Relaxed crystal structures

MgZn2N2 (P-3m1), relaxed in r2SCANh:
{"group": "P-3m1", "cell": {"a": 3.308, "c": 5.701}, "sites": [["Mg", "1a", 0, 0, 0], ["Zn", "2d", "1/3", "2/3", 0.3477], ["N", "2d", "1/3", "2/3", 0.7651]]}

SrMg7Zn16N16 (P-3m1), relaxed in r2SCANh:
{"group": "P-3m1", "cell": {"a": 6.677, "c": 11.601}, "sites": [["Sr", "1a", 0, 0, 0], ["Mg", "3e", 0.5, 0, 0], ["Mg", "1b", 0, 0, 0.5], ["Mg", "3f", 0.5, 0, 0.5], ["Zn", "6i", 0.1723, 0.8277, 0.1823], ["Zn", "6i", 0.1701, 0.8299, 0.6725], ["Zn", "2d", "1/3", "2/3", 0.824], ["Zn", "2d", "1/3", "2/3", 0.3397], ["N", "6i", 0.166, 0.834, 0.3809], ["N", "6i", 0.17, 0.83, 0.867], ["N", "2d", "1/3", "2/3", 0.6054], ["N", "2d", "1/3", "2/3", 0.1081]]}

KMg7Zn15GaN16 (P3m1), relaxed in r2SCANh:
{"group": "P3m1", "cell": {"a": 6.643, "c": 11.865}, "sites": [["K", "1a", 0, 0, -0.0049], ["Mg", "3d", 0.5154, 0.4846, 0.0262], ["Mg", "1a", 0, 0, 0.5119], ["Mg", "3d", 0.4937, 0.5063, 0.4994], ["Zn", "3d", 0.1639, 0.8361, 0.1814], ["Zn", "3d", 0.8234, 0.1766, 0.8239], ["Zn", "3d", 0.1715, 0.8285, 0.6724], ["Zn", "3d", 0.8355, 0.1645, 0.3373], ["Ga", "1b", "1/3", "2/3", 0.8429], ["Zn", "1c", "2/3", "1/3", 0.2053], ["Zn", "1b", "1/3", "2/3", 0.3287], ["Zn", "1c", "2/3", "1/3", 0.6498], ["N", "3d", 0.1687, 0.8313, 0.3817], ["N", "3d", 0.8343, 0.1657, 0.6146], ["N", "3d", 0.1721, 0.8279, 0.8522], ["N", "3d", 0.8257, 0.1743, 0.1369], ["N", "1b", "1/3", "2/3", 0.6014], ["N", "1c", "2/3", "1/3", 0.3904], ["N", "1b", "1/3", "2/3", 0.1096], ["N", "1c", "2/3", "1/3", 0.9074]]}

NaMg7Zn15GaN16 (P3m1), relaxed in r2SCANh:
{"group": "P3m1", "cell": {"a": 6.635, "c": 11.481}, "sites": [["Na", "1a", 0, 0, 0.0031], ["Mg", "3d", 0.5028, 0.4972, 0.0081], ["Mg", "1a", 0, 0, 0.4961], ["Mg", "3d", 0.5044, 0.4956, 0.5013], ["Zn", "3d", 0.1647, 0.8353, 0.1739], ["Zn", "3d", 0.8343, 0.1657, 0.8324], ["Zn", "3d", 0.161, 0.839, 0.6708], ["Zn", "3d", 0.8338, 0.1662, 0.328], ["Ga", "1b", "1/3", "2/3", 0.8193], ["Zn", "1c", "2/3", "1/3", 0.1851], ["Zn", "1b", "1/3", "2/3", 0.3296], ["Zn", "1c", "2/3", "1/3", 0.6796], ["N", "3d", 0.1671, 0.8329, 0.3886], ["N", "3d", 0.8312, 0.1688, 0.6191], ["N", "3d", 0.1751, 0.8249, 0.8753], ["N", "3d", 0.829, 0.171, 0.1287], ["N", "1b", "1/3", "2/3", 0.6359], ["N", "1c", "2/3", "1/3", 0.3896], ["N", "1b", "1/3", "2/3", 0.119], ["N", "1c", "2/3", "1/3", 0.8892]]}

SrMg5Zn12N12 (P-31m), relaxed in r2SCANh:
{"group": "P-31m", "cell": {"a": 5.811, "c": 11.592}, "sites": [["Sr", "1a", 0, 0, 0], ["Mg", "2c", "1/3", "2/3", 0], ["Mg", "1b", 0, 0, 0.5], ["Mg", "2d", "1/3", "2/3", 0.5], ["Zn", "6k", 0.3329, 0, 0.1836], ["Zn", "6k", 0.3348, 0, 0.6692], ["N", "6k", 0.332, 0, 0.3846], ["N", "6k", 0.3446, 0, 0.8702]]}

SrMg5Zn12N12 (P-31m), relaxed in HSEsol:
{"group": "P-31m", "cell": {"a": 5.784, "c": 11.496}, "sites": [["Sr", "1a", 0, 0, 0], ["Mg", "2c", "1/3", "2/3", 0], ["Mg", "1b", 0, 0, 0.5], ["Mg", "2d", "1/3", "2/3", 0.5], ["Zn", "6k", 0.3329, 0, 0.1835], ["Zn", "6k", 0.3348, 0, 0.6692], ["N", "6k", 0.332, 0, 0.384], ["N", "6k", 0.3438, 0, 0.8698]]}

LiAcMg7Zn15N16 (P3m1), relaxed in r2SCANh:
{"group": "P3m1", "cell": {"a": 6.723, "c": 11.57}, "sites": [["Ac", "1a", 0, 0, -0.0073], ["Mg", "3d", 0.5116, 0.4884, 0.012], ["Mg", "1a", 0, 0, 0.5121], ["Mg", "3d", 0.483, 0.517, 0.485], ["Zn", "3d", 0.1753, 0.8247, 0.19], ["Zn", "3d", 0.8172, 0.1828, 0.8045], ["Zn", "3d", 0.1766, 0.8234, 0.6721], ["Zn", "3d", 0.8366, 0.1634, 0.3354], ["Zn", "1b", "1/3", "2/3", 0.8446], ["Zn", "1c", "2/3", "1/3", 0.196], ["Li", "1b", "1/3", "2/3", 0.3248], ["Zn", "1c", "2/3", "1/3", 0.6211], ["N", "3d", 0.1702, 0.8298, 0.3752], ["N", "3d", 0.8362, 0.1638, 0.6178], ["N", "3d", 0.1678, 0.8322, 0.8569], ["N", "3d", 0.8274, 0.1726, 0.1302], ["N", "1b", "1/3", "2/3", 0.595], ["N", "1c", "2/3", "1/3", 0.3876], ["N", "1b", "1/3", "2/3", 0.1101], ["N", "1c", "2/3", "1/3", 0.8967]]}

LiYMg7Zn15N16 (P3m1), relaxed in r2SCANh:
{"group": "P3m1", "cell": {"a": 6.655, "c": 11.41}, "sites": [["Y", "1a", 0, 0, -0.0007], ["Mg", "3d", 0.5117, 0.4883, 0.0154], ["Mg", "1a", 0, 0, 0.5026], ["Mg", "3d", 0.4954, 0.5046, 0.4976], ["Zn", "3d", 0.1682, 0.8318, 0.1832], ["Zn", "3d", 0.8238, 0.1762, 0.8191], ["Zn", "3d", 0.1729, 0.8271, 0.6781], ["Zn", "3d", 0.8283, 0.1717, 0.3251], ["Zn", "1b", "1/3", "2/3", 0.8497], ["Li", "1c", "2/3", "1/3", 0.184], ["Zn", "1b", "1/3", "2/3", 0.329], ["Zn", "1c", "2/3", "1/3", 0.653], ["N", "3d", 0.1659, 0.8341, 0.382], ["N", "3d", 0.8353, 0.1647, 0.6238], ["N", "3d", 0.1654, 0.8346, 0.8768], ["N", "3d", 0.8317, 0.1683, 0.1259], ["N", "1b", "1/3", "2/3", 0.6077], ["N", "1c", "2/3", "1/3", 0.3914], ["N", "1b", "1/3", "2/3", 0.1201], ["N", "1c", "2/3", "1/3", 0.8971]]}

NaLaMg4Zn12N12 (P312), relaxed in r2SCANh:
{"group": "P312", "cell": {"a": 5.834, "c": 11.692}, "sites": [["La", "1a", 0, 0, 0], ["Na", "1c", "1/3", "2/3", 0], ["Mg", "1e", "2/3", "1/3", 0], ["Mg", "1b", 0, 0, 0.5], ["Mg", "1d", "1/3", "2/3", 0.5], ["Mg", "1f", "2/3", "1/3", 0.5], ["Zn", "6l", 0.3383, 0.9921, 0.1868], ["Zn", "6l", 0.3332, 0.0037, 0.6671], ["N", "6l", 0.3326, -0.0022, 0.3856], ["N", "6l", 0.3392, 0.0116, 0.8644]]}

KLaMg4Zn12N12 (P312), relaxed in r2SCANh:
{"group": "P312", "cell": {"a": 5.865, "c": 11.788}, "sites": [["La", "1a", 0, 0, 0], ["K", "1c", "1/3", "2/3", 0], ["Mg", "1e", "2/3", "1/3", 0], ["Mg", "1b", 0, 0, 0.5], ["Mg", "1d", "1/3", "2/3", 0.5], ["Mg", "1f", "2/3", "1/3", 0.5], ["Zn", "6l", 0.3395, 0.994, 0.1913], ["Zn", "6l", 0.3326, 0.0038, 0.6652], ["N", "6l", 0.3328, -0.0026, 0.3867], ["N", "6l", 0.3376, 0.016, 0.8591]]}

NaAcMg4Zn12N12 (P312), relaxed in r2SCANh:
{"group": "P312", "cell": {"a": 5.854, "c": 11.794}, "sites": [["Ac", "1a", 0, 0, 0], ["Na", "1c", "1/3", "2/3", 0], ["Mg", "1e", "2/3", "1/3", 0], ["Mg", "1b", 0, 0, 0.5], ["Mg", "1d", "1/3", "2/3", 0.5], ["Mg", "1f", "2/3", "1/3", 0.5], ["Zn", "6l", 0.3392, 0.9929, 0.1907], ["Zn", "6l", 0.3332, 0.0035, 0.6653], ["N", "6l", 0.3324, 0.9979, 0.3868], ["N", "6l", 0.3411, 0.0113, 0.8602]]}

NaAcMg4Zn12N12 (P3), relaxed in HSEsol:
{"group": "P3", "cell": {"a": 5.827, "c": 11.823}, "sites": [["Ac", "1a", 0, 0, -0.0055], ["Na", "1b", "1/3", "2/3", -0.0056], ["Mg", "1c", "2/3", "1/3", 0.0422], ["Mg", "1a", 0, 0, 0.4999], ["Mg", "1b", "1/3", "2/3", 0.4997], ["Mg", "1c", "2/3", "1/3", 0.5092], ["Zn", "3d", 0.3247, 0.9785, 0.1938], ["Zn", "3d", 0.9948, 0.6486, 0.8101], ["Zn", "3d", 0.3249, 0.9955, 0.6653], ["Zn", "3d", 0.9883, 0.6586, 0.3382], ["N", "3d", 0.3275, 0.9924, 0.3803], ["N", "3d", 0.998, 0.6638, 0.6066], ["N", "3d", 0.3271, 0.9997, 0.8506], ["N", "3d", 0.9828, 0.6533, 0.1372]]}

NaAcMg4Zn12N12 (R3), relaxed in HSEsol:
{"group": "R3", "cell": {"a": 5.827, "c": 35.441}, "sites": [["Ac", "3a", 0, 0, 0.9983], ["Na", "3a", 0, 0, 0.665], ["Mg", "3a", 0, 0, 0.347], ["Mg", "3a", 0, 0, 0.1679], ["Mg", "3a", 0, 0, 0.5029], ["Mg", "3a", 0, 0, 0.8322], ["Zn", "9b", 0.6743, 0.0214, 0.0646], ["Zn", "9b", 0.0024, 0.3504, 0.9368], ["Zn", "9b", 0.674, -0.0016, 0.8885], ["Zn", "9b", 0.0124, 0.3397, 0.1127], ["N", "9b", 0.6713, 0.0082, 0.1268], ["N", "9b", -0.0012, 0.3357, 0.869], ["N", "9b", 0.6722, 0.9988, 0.9503], ["N", "9b", 0.0174, 0.3467, 0.0457]]}

NaAcMg4Zn12N12 (R3), relaxed in r2SCANh:
{"group": "R3", "cell": {"a": 5.854, "c": 35.903}, "sites": [["Ac", "3a", 0, 0, 0.9981], ["Na", "3a", 0, 0, 0.6648], ["Mg", "3a", 0, 0, 0.3498], ["Mg", "3a", 0, 0, 0.1683], ["Mg", "3a", 0, 0, 0.5033], ["Mg", "3a", 0, 0, 0.8323], ["Zn", "9b", 0.6766, 0.0248, 0.065], ["Zn", "9b", 0.0045, 0.3529, 0.9368], ["Zn", "9b", 0.6756, 0.9992, 0.8884], ["Zn", "9b", 0.0137, 0.3403, 0.1132], ["N", "9b", 0.6717, 0.009, 0.1264], ["N", "9b", 0.9993, 0.3359, 0.8681], ["N", "9b", 0.6747, 0.0009, 0.9494], ["N", "9b", 0.0172, 0.347, 0.0455]]}

NaAcMg4Zn12N12 (P1), relaxed in r2SCANh:
{"group": "P1", "cell": {"a": 5.821, "b": 5.857, "c": 12.689, "alpha": 89.62, "beta": 77.4, "gamma": 119.87}, "sites": [["Ac", "1a", -0.0017, 0.0014, 0.9932], ["Na", "1a", 0.6668, 0.3374, 0.9963], ["Zn", "1a", 0.279, 0.6422, 0.0728], ["Mg", "1a", 0.6517, 0.8238, 0.5087], ["Mg", "1a", 0.9868, 0.5074, 0.5123], ["Mg", "1a", 0.3373, 0.1653, 0.4974], ["Zn", "1a", 0.5483, 0.9609, 0.198], ["Zn", "1a", 0.8355, 0.5824, 0.1981], ["Zn", "1a", 0.2163, 0.2555, 0.1969], ["Zn", "1a", 0.135, 0.4247, 0.8146], ["Zn", "1a", 0.7652, 0.7113, 0.8118], ["Zn", "1a", 0.4697, 0.0513, 0.8174], ["Mg", "1a", 0.9008, 0.1173, 0.6632], ["Zn", "1a", 0.2237, 0.7918, 0.6647], ["Zn", "1a", 0.541, 0.4295, 0.6649], ["Zn", "1a", 0.7859, 0.2235, 0.3459], ["Zn", "1a", 0.4281, 0.5569, 0.3463], ["Zn", "1a", 0.0978, 0.8713, 0.3417], ["N", "1a", 0.4247, 0.8844, 0.3738], ["N", "1a", 0.7437, 0.5355, 0.3739], ["N", "1a", 0.0949, 0.2024, 0.3709], ["N", "1a", 0.2672, 0.4729, 0.596], ["N", "1a", 0.9295, 0.8002, 0.5982], ["N", "1a", 0.6038, 0.1361, 0.5955], ["N", "1a", 0.7931, 0.0616, 0.8361], ["N", "1a", 0.1003, 0.7304, 0.841], ["N", "1a", 0.4302, 0.3703, 0.8407], ["N", "1a", 0.9212, 0.2986, 0.1346], ["N", "1a", 0.5638, 0.6261, 0.1342], ["N", "1a", 0.2352, 0.9383, 0.1366]]}

NaAcMg4Zn12N12 (P1), relaxed in r2SCANh:
{"group": "P1", "cell": {"a": 5.852, "b": 5.856, "c": 12.841, "alpha": 94.5, "beta": 94.23, "gamma": 119.86}, "sites": [["Na", "1a", -0.0008, -0.0006, 0.0003], ["Mg", "1a", 0.1561, 0.1487, 0.4816], ["Mg", "1a", 0.4571, 0.4396, 0.3342], ["Mg", "1a", 0.4999, 0.8343, 0.4807], ["Mg", "1a", 0.9223, 0.6148, 0.8076], ["Zn", "1a", 0.0889, 0.4023, 0.1785], ["Zn", "1a", 0.0936, 0.7585, 0.3315], ["Zn", "1a", 0.2249, 0.8801, 0.6533], ["Zn", "1a", 0.2544, 0.2402, 0.8069], ["Zn", "1a", 0.3115, 0.6394, 0.927], ["Zn", "1a", 0.3779, 0.0308, 0.1828], ["Zn", "1a", 0.5434, 0.5453, 0.6486], ["Zn", "1a", 0.6302, 0.946, 0.8069], ["Zn", "1a", 0.7191, 0.7429, 0.1813], ["Zn", "1a", 0.7849, 0.1291, 0.3315], ["Zn", "1a", 0.8386, 0.4956, 0.4869], ["Zn", "1a", 0.8904, 0.222, 0.6528], ["Ac", "1a", 0.6613, 0.3266, 0.005], ["N", "1a", 0.0398, 0.7095, 0.1678], ["N", "1a", 0.1421, 0.4673, 0.4062], ["N", "1a", 0.2162, 0.2089, 0.6448], ["N", "1a", 0.296, 0.9465, 0.8733], ["N", "1a", 0.402, 0.381, 0.1682], ["N", "1a", 0.4698, 0.1317, 0.4043], ["N", "1a", 0.5565, 0.8834, 0.6444], ["N", "1a", 0.6167, 0.6227, 0.8789], ["N", "1a", 0.7313, 0.0725, 0.1678], ["N", "1a", 0.8025, 0.7994, 0.4041], ["N", "1a", 0.8814, 0.5491, 0.6443], ["N", "1a", 0.9667, 0.3046, 0.8744]]}
